Relaxed point defects in CdBe4Te5 (C2)

Each is one defect in a periodic cell, named by the atoms that it adds and removes. Nearby atoms may have rearranged, and its site needn't be the most stable one. Unless it was free, the lattice is the bulk crystal's, which may come from another functional.

One interstitial H atom (Be24Cd6HTe30, charge +1), loosely relaxed in r2SCAN+rVV10:
61
Lattice="6.4324 -8.6986 0.0492 6.4324 8.6986 0.0492 0.0315 0 13.1252" pbc="T T T"
Te 6.435 8.308 0.056
Cd 8.396 -1.452 0.713
Cd 1.894 1.52 0.68
Cd 8.384 4.396 0.764
Te 3.984 -0.062 1.655
Be 6.034 1.053 1.724
Te 10.476 2.871 1.731
Te 10.493 -2.949 1.763
Be 5.863 -4.334 2.197
Be 5.863 7.28 2.215
H 5.513 2.418 2.873
Te 7.764 -5.641 2.972
Te 7.799 0.126 2.962
Te 7.762 5.962 2.969
Be 3.299 -1.422 3.548
Be 9.614 -4.207 3.61
Be 9.733 1.52 3.569
Te 5.214 -2.844 4.067
Te 11.644 0.078 4.123
Te 5.126 3.171 4.365
Be 7.107 -7.178 4.76
Be 7.073 -1.387 4.753
Be 7.197 4.499 4.816
Te 9.004 -2.757 5.447
Te 2.595 0.088 5.356
Te 9.049 2.996 5.402
Be 4.55 -4.278 5.962
Be 10.971 -1.349 6.014
Be 4.506 1.445 6.044
Te 6.448 -5.724 6.615
Te 6.449 0.071 6.611
Te 6.449 5.912 6.647
Be 1.936 -1.364 7.241
Be 8.361 1.521 7.25
Be 8.33 -4.27 7.28
Te 3.859 -2.805 7.81
Te 3.85 3.014 7.826
Te 10.293 0.107 7.864
Be 5.787 -7.18 8.475
Be 5.782 -1.398 8.467
Be 5.792 4.419 8.484
Te 1.25 0.076 9.113
Te 7.691 2.969 9.114
Te 7.679 -2.826 9.157
Be 3.183 1.481 9.642
Be 9.623 -1.413 9.672
Be 9.619 4.384 9.672
Te 5.139 0.155 10.24
Te 5.135 -5.638 10.254
Te 5.136 5.955 10.264
Be 7.069 1.445 10.931
Be 7.031 -4.33 11.01
Be 7.037 7.264 11.019
Te 2.413 -2.95 11.461
Te 8.884 -0.031 11.505
Te 2.432 2.88 11.46
Cd 4.532 -1.456 12.412
Cd 10.988 1.481 12.503
Cd 4.518 4.383 12.468
Te 6.513 2.526 13.063
Te 6.469 -3.284 13.173

One interstitial H atom (Be24Cd6HTe30, charge -1), loosely relaxed in r2SCAN+rVV10:
61
Lattice="6.4324 -8.6986 0.0492 6.4324 8.6986 0.0492 0.0315 0 13.1252" pbc="T T T"
Te 6.399 2.539 0.052
Cd 1.777 1.376 0.612
Cd 8.308 -1.368 0.735
Cd 8.301 4.45 0.691
Te 10.36 -2.959 1.713
Te 3.98 -0.002 1.679
Te 10.393 2.893 1.694
Be 5.812 -4.355 2.183
Be 5.817 1.475 2.208
Te 7.692 -5.717 2.9
Te 7.725 0.169 2.974
Te 7.787 5.905 3.003
Be 5.554 6.782 3.078
Be 9.597 -4.373 3.516
Be 3.27 -1.401 3.518
Be 9.666 1.526 3.56
Te 5.199 -2.831 4.051
Te 11.63 0.213 4.129
Te 5.194 2.979 4.064
H 5.144 6.023 4.195
Be 7.12 -7.161 4.765
Be 7.083 -1.381 4.754
Be 7.188 4.352 4.793
Be 11.202 -1.848 5.345
Te 2.604 0.099 5.339
Te 8.954 -2.863 5.359
Te 9.057 2.949 5.439
Be 4.539 -4.276 5.942
Be 4.536 1.529 5.943
Te 6.44 -5.705 6.618
Te 6.438 0.09 6.615
Te 6.536 5.821 6.64
Be 1.942 -1.362 7.204
Be 8.337 -4.267 7.272
Be 8.384 1.496 7.324
Te 3.869 -2.796 7.802
Te 3.855 3.01 7.8
Te 10.272 0.088 7.855
Be 5.71 -7.19 8.454
Be 5.786 -1.378 8.467
Be 5.777 4.416 8.479
Te 1.237 0.101 9.043
Te 7.683 -2.811 9.157
Te 7.661 2.976 9.171
Be 3.16 1.515 9.618
Be 9.605 -1.343 9.67
Be 9.611 4.397 9.676
Te 5.116 0.171 10.247
Te 5.118 5.986 10.214
Te 5.123 -5.632 10.254
Be 7.018 7.343 10.947
Be 7.025 -4.328 11.001
Be 7.02 1.475 11.026
Te 2.413 -2.886 11.418
Te 8.859 0.012 11.531
Te 2.431 2.89 11.47
Cd 4.551 4.428 12.427
Cd 4.516 -1.405 12.466
Cd 11.053 1.442 12.512
Te 6.409 8.182 13.101
Te 6.437 -3.276 13.163

One interstitial H atom (Be48Cd12HTe60, atomic moments summing to 0.6 μB), relaxed in r2SCAN+rVV10:
121
Lattice="12.8648 5.7991 0.0984 -6.4639 2.8995 -13.1744 -6.4324 14.4977 -0.0492" pbc="T T T"
Te -6.451 8.28 -13.172
Te -0.026 11.163 -13.123
Te -0.041 16.989 -13.122
Cd -4.53 4.378 -12.479
Cd -4.508 10.136 -12.469
Cd -4.511 15.948 -12.498
Cd 1.869 7.233 -12.426
Cd 1.878 13.05 -12.411
Cd 1.886 18.863 -12.424
Te -8.882 17.297 -11.584
Te -2.413 8.602 -11.457
Te -8.863 11.557 -11.536
Te -2.417 14.432 -11.48
Te -2.433 20.252 -11.475
Te 3.999 11.547 -11.426
Be -6.924 18.637 -11.394
Be -7.035 7.236 -11.013
Be -0.609 10.124 -10.959
Be -7.032 13.039 -11.023
Be -0.607 15.938 -10.963
Be -0.607 21.743 -10.969
H -0.86 5.308 -10.62
Te -5.129 11.728 -10.267
Te -5.116 17.512 -10.277
Te -5.128 5.932 -10.248
Te 1.29 8.813 -10.202
Te 1.3 14.637 -10.209
Te 1.295 20.435 -10.208
Be -9.606 15.967 -9.695
Be -3.24 7.329 -9.57
Be 3.245 10.163 -9.59
Be -3.183 13.067 -9.635
Be 3.256 15.97 -9.604
Be -3.19 18.873 -9.647
Te -7.682 14.541 -9.159
Te 5.179 8.744 -9.054
Te -1.251 11.635 -9.102
Te 5.186 14.547 -9.057
Te -1.255 17.445 -9.104
Te -1.358 6.052 -8.74
Be -5.804 10.216 -8.464
Be -5.79 15.986 -8.487
Be 7.083 10.181 -8.374
Be 0.651 13.083 -8.431
Be 0.648 18.884 -8.428
Be 0.675 7.343 -8.347
Te -3.856 2.966 -7.809
Te 2.572 5.867 -7.756
Te -3.898 8.815 -7.77
Te 2.574 11.665 -7.763
Te -3.862 14.57 -7.814
Te 2.582 17.468 -7.788
Be -8.358 13.099 -7.27
Be 4.513 7.29 -7.169
Be -1.921 10.202 -7.207
Be 4.518 13.088 -7.178
Be -1.919 15.989 -7.222
Be -1.952 4.365 -7.109
Te -0.013 2.941 -6.562
Te -6.46 11.661 -6.607
Te -0.011 14.536 -6.576
Te 6.417 5.845 -6.518
Te 0.001 8.788 -6.511
Te 6.419 11.636 -6.519
Be -4.547 13.098 -5.957
Be 1.901 15.986 -5.952
Be 1.888 4.391 -5.906
Be -4.56 7.292 -5.939
Be 8.318 7.291 -5.857
Be 1.908 10.213 -5.885
Te -2.606 11.672 -5.366
Te -2.603 17.467 -5.371
Te -2.629 5.874 -5.292
Te 3.836 8.767 -5.313
Te 3.834 14.565 -5.333
Te 3.828 20.375 -5.324
Be -0.679 7.292 -4.678
Be 5.762 10.178 -4.654
Be -0.676 13.076 -4.716
Be -7.111 15.985 -4.748
Be 5.746 15.99 -4.654
Be -0.679 18.879 -4.712
Te -5.223 8.743 -4.067
Te -5.21 14.546 -4.072
Te 1.243 17.443 -4.097
Te 1.223 5.844 -4.023
Te 7.654 8.74 -3.969
Te 1.235 11.651 -4.017
Be -3.294 4.363 -3.487
Be 3.162 7.262 -3.49
Be -3.285 10.164 -3.547
Be 3.179 13.06 -3.503
Be -3.268 15.964 -3.547
Be 3.153 18.87 -3.503
Te -1.326 3.035 -2.914
Te 5.109 5.919 -2.868
Te -1.326 8.843 -2.907
Te 5.118 11.72 -2.874
Te -1.312 14.621 -2.949
Te 5.098 17.536 -2.871
Be 0.63 15.915 -2.3
Be 0.58 4.338 -2.16
Be 0.589 10.139 -2.157
Be -5.864 13.044 -2.212
Be 7.011 7.224 -2.113
Be 7.007 13.037 -2.101
Te 2.408 2.848 -1.663
Te 2.41 8.639 -1.651
Te -4.049 11.536 -1.718
Te 2.431 14.436 -1.686
Te 8.836 5.737 -1.604
Te 8.832 11.553 -1.571
Cd -1.923 13.024 -0.755
Cd 4.528 4.326 -0.653
Cd -1.903 7.258 -0.7
Cd 4.528 10.145 -0.664
Cd 4.507 15.965 -0.658
Cd 10.942 7.253 -0.608
Te 0.075 16.948 -0.213
Te 0.015 11.186 -0.004
Te 6.438 19.891 0.049
